Relaxed structures: Cmcm ScGe2(021) on Pnma LaYO3(100)

3 cells of ScGe2(021) on 2 of LaYO3(100), with [3-12] along [01-1]; the film is strained by +1.3% and +1.1% in the plane and −0.4% along its normal. The learned potential PET-MAD placed the film on the substrate, for up to three pairs of terminations. DFT then relaxed up to 6 Å on each side of the interface, with the rest of the substrate held and the rest of the film rigid, and the same atoms of each slab alone.

The interface (48 Ge, 24 La, 72 O, 24 Sc and 24 Y atoms), relaxed in r2SCAN+rVV10:
192
Lattice="5.8676 8.4871 0 -5.8676 8.4871 0 0 0 44.8" pbc="T T F"
O -0.749 4.106 6.998
O -0.75 8.622 6.995
O 5.118 8.622 6.995
O -0.749 12.593 6.998
O -3.586 10.607 7.463
O 2.282 10.607 7.463
La -0.051 6.365 7.646
La -0.051 14.852 7.646
La 0.062 2.122 7.95
Y -2.766 4.144 7.858
Y -2.766 8.585 7.856
Y 3.102 8.585 7.856
La 0.062 10.609 7.95
Y -2.766 12.631 7.858
O -2.293 6.364 8.067
O 3.574 6.364 8.067
O 1.266 4.877 9.02
O -4.602 7.856 9.016
O 1.265 7.856 9.016
O 1.266 13.364 9.02
O -1.858 3.692 9.728
O -1.86 9.032 9.729
O 4.008 9.032 9.729
O -1.858 12.179 9.728
O 0.772 2.121 10.407
O 0.772 10.608 10.407
La -3.069 6.365 10.492
La 2.799 6.365 10.492
Y 0.031 4.232 10.811
Y -5.838 8.497 10.811
Y 0.029 8.497 10.811
Y 0.031 12.719 10.811
O -0.72 6.366 11.112
O -0.72 14.853 11.112
La -2.847 10.608 11.172
La 3.021 10.608 11.172
O 1.808 4.83 12.015
O -4.06 7.901 12.015
O 1.808 7.901 12.015
O 1.808 13.317 12.015
O -1.126 3.657 12.696
O -1.126 9.074 12.696
O 4.741 9.074 12.696
O -1.126 12.144 12.696
O -3.697 10.609 13.51
O 2.17 10.609 13.51
La 0.093 6.365 13.572
La 0.093 14.852 13.572
Y -2.934 4.244 13.874
Y 2.934 4.244 13.874
Y -2.934 8.487 13.874
Y 2.934 8.487 13.874
La -0.093 2.122 14.176
O -2.17 6.365 14.238
O 3.697 6.365 14.238
La -0.093 10.609 14.176
O 1.126 4.83 15.052
O -4.741 7.901 15.052
O 1.126 7.901 15.052
O 1.126 13.317 15.052
O -1.808 3.657 15.733
O -1.808 9.074 15.733
O 4.06 9.074 15.733
O -1.808 12.144 15.733
O 0.764 2.122 16.548
O 0.764 10.609 16.548
La -3.027 6.365 16.609
La 2.841 6.365 16.609
Y 0 0 16.911
Y 0 4.244 16.911
Y 0 8.487 16.911
Y 0 12.731 16.911
La -2.841 10.609 17.213
La 3.027 10.609 17.213
O -0.764 6.365 17.275
O -0.764 14.852 17.275
O 1.808 4.83 18.09
O -4.06 7.901 18.09
O 1.808 7.901 18.09
O 1.808 13.317 18.09
O -1.126 3.657 18.77
O -1.126 9.074 18.77
O 4.741 9.074 18.77
O -1.126 12.144 18.77
O -3.672 10.603 19.644
O 2.201 10.626 19.654
La 0.074 6.371 19.817
Y -2.922 4.258 19.889
Y -2.929 8.49 19.892
Y 2.921 8.504 19.885
Y -2.941 12.716 19.891
La 0.011 14.865 19.886
O 3.568 6.367 20.187
La -0.113 2.15 20.261
O -2.231 6.375 20.251
La -0.116 10.576 20.256
O 1.188 4.717 21.178
O 1.179 8.026 21.16
O -4.588 7.965 21.352
O 1.304 13.305 21.353
O -1.608 3.556 21.574
O -1.654 9.171 21.608
O 4.12 9.047 21.776
O -1.747 12.182 21.795
O -0.806 14.862 22.453
La -2.754 6.399 22.619
O -0.486 6.377 22.564
La 2.72 6.362 22.558
O 0.631 10.715 22.614
O 0.616 2.031 22.714
Y 5.768 8.385 22.991
La -2.983 10.568 23.045
La 2.883 10.669 22.968
Y -0.077 12.857 22.977
Y -0.052 4.247 23.052
Y -0.057 8.512 23.064
O 2.089 4.293 23.942
O 2.04 8.379 23.945
O -2.288 4.382 24.023
O -2.183 8.366 24.129
Ge 1.088 14.929 25.124
Ge 4.328 6.369 25.328
Ge -0.009 6.278 25.49
Ge -0.075 10.418 25.686
Sc 2.118 4.539 25.882
Sc 2.067 8.164 25.88
Ge 4.087 10.173 25.869
Sc -2.14 4.533 25.95
Sc -1.988 8.2 26.056
Ge -4.092 10.164 26.104
Sc -0.021 12.979 26.722
Sc -0.084 16.726 26.837
Ge 1.961 10.976 27.163
Ge -0.085 2.798 27.297
Ge -1.979 11.069 27.267
Ge -3.886 6.231 27.48
Ge 3.842 6.152 27.726
Ge 0.017 5.845 27.847
Ge 0.01 8.288 28.61
Ge -3.868 8.498 28.605
Ge 3.802 8.481 28.665
Ge -1.946 3.415 29.139
Ge 1.949 3.396 29.178
Ge -0.036 11.826 29.219
Sc -2.012 6.305 29.717
Sc 0.003 14.746 29.719
Sc 1.968 6.301 29.763
Sc -0.015 1.461 30.024
Sc -1.936 9.881 30.037
Sc 1.896 9.904 30.034
Ge -0.019 4.328 30.734
Ge -1.975 12.815 30.734
Ge 1.937 12.815 30.734
Ge -3.93 7.797 31.126
Ge -0.019 7.797 31.126
Ge 3.893 7.797 31.126
Ge -3.93 10.171 32.04
Ge -0.019 10.171 32.04
Ge 3.893 10.171 32.04
Ge -1.975 5.152 32.432
Ge 1.937 5.152 32.432
Ge -0.019 13.639 32.432
Sc -1.975 8.008 33.094
Sc 1.936 8.008 33.094
Sc -0.02 16.495 33.094
Sc -0.02 3.171 33.408
Sc -1.976 11.658 33.408
Sc 1.936 11.658 33.408
Ge -3.93 6.029 34.048
Ge -0.019 6.029 34.048
Ge 3.893 6.029 34.048
Ge -3.931 9.432 34.525
Ge -0.02 9.432 34.525
Ge 3.892 9.432 34.525
Ge -1.975 3.302 35.434
Ge 1.937 3.302 35.434
Ge -0.019 11.789 35.434
Ge -1.973 6.908 35.894
Ge 1.939 6.908 35.894
Ge -0.017 15.395 35.894
Sc -0.018 1.378 36.533
Sc -1.974 9.866 36.533
Sc 1.937 9.866 36.533
Sc -0.02 4.957 36.767
Sc -1.976 13.444 36.767
Sc 1.936 13.444 36.767
Ge -3.929 7.822 37.263
Ge -0.017 7.822 37.263
Ge 3.895 7.822 37.263
Ge -1.977 3.167 37.873
Ge 1.935 3.167 37.873
Ge -0.021 11.654 37.873

The strained slab of Cmcm ScGe2(021) alone (48 Ge and 24 Sc atoms), relaxed in r2SCAN+rVV10:
72
Lattice="5.8676 8.4871 0 -5.8676 8.4871 0 0 0 25.6" pbc="T T F"
Ge -3.924 6.363 6.533
Ge -0.012 6.363 6.532
Ge 3.9 6.363 6.532
Ge -3.924 10.149 7.171
Ge -0.012 10.149 7.171
Ge 3.9 10.149 7.172
Sc -1.968 4.622 7.533
Sc 1.944 4.622 7.533
Sc -0.012 13.109 7.533
Sc -1.968 8.103 7.867
Sc 1.944 8.102 7.867
Sc -0.012 16.59 7.867
Ge -0.012 2.702 8.423
Ge -1.968 11.189 8.423
Ge 1.944 11.19 8.423
Ge -3.923 6.161 8.964
Ge -0.011 6.161 8.964
Ge 3.9 6.161 8.963
Ge -3.923 8.521 9.858
Ge -0.012 8.521 9.858
Ge 3.9 8.52 9.859
Ge -1.968 3.401 10.294
Ge 1.944 3.401 10.294
Ge -0.012 11.888 10.294
Sc -1.967 6.293 10.961
Sc 1.944 6.293 10.961
Sc -0.012 14.78 10.961
Sc -0.012 1.459 11.273
Sc -1.968 9.946 11.273
Sc 1.944 9.947 11.273
Ge -0.012 4.337 11.951
Ge -1.968 12.824 11.951
Ge 1.944 12.824 11.951
Ge -3.923 7.806 12.343
Ge -0.011 7.806 12.343
Ge 3.9 7.806 12.343
Ge -3.923 10.179 13.258
Ge -0.011 10.179 13.258
Ge 3.9 10.179 13.258
Ge -1.968 5.161 13.649
Ge 1.944 5.161 13.649
Ge -0.012 13.648 13.649
Sc -1.968 8.016 14.311
Sc 1.944 8.016 14.311
Sc -0.012 16.503 14.311
Sc -0.013 3.179 14.625
Sc -1.968 11.666 14.625
Sc 1.943 11.666 14.625
Ge -3.923 6.038 15.265
Ge -0.011 6.038 15.265
Ge 3.9 6.038 15.265
Ge -3.924 9.441 15.742
Ge -0.012 9.441 15.742
Ge 3.9 9.441 15.742
Ge -1.968 3.311 16.651
Ge 1.944 3.311 16.651
Ge -0.012 11.798 16.651
Ge -1.965 6.917 17.111
Ge 1.947 6.917 17.111
Ge -0.009 15.404 17.111
Sc -0.011 1.387 17.75
Sc -1.967 9.874 17.75
Sc 1.945 9.874 17.75
Sc -0.012 4.966 17.984
Sc -1.968 13.453 17.984
Sc 1.944 13.453 17.984
Ge -3.921 7.831 18.48
Ge -0.01 7.831 18.48
Ge 3.902 7.831 18.48
Ge -1.97 3.176 19.09
Ge 1.942 3.176 19.09
Ge -0.014 11.663 19.09
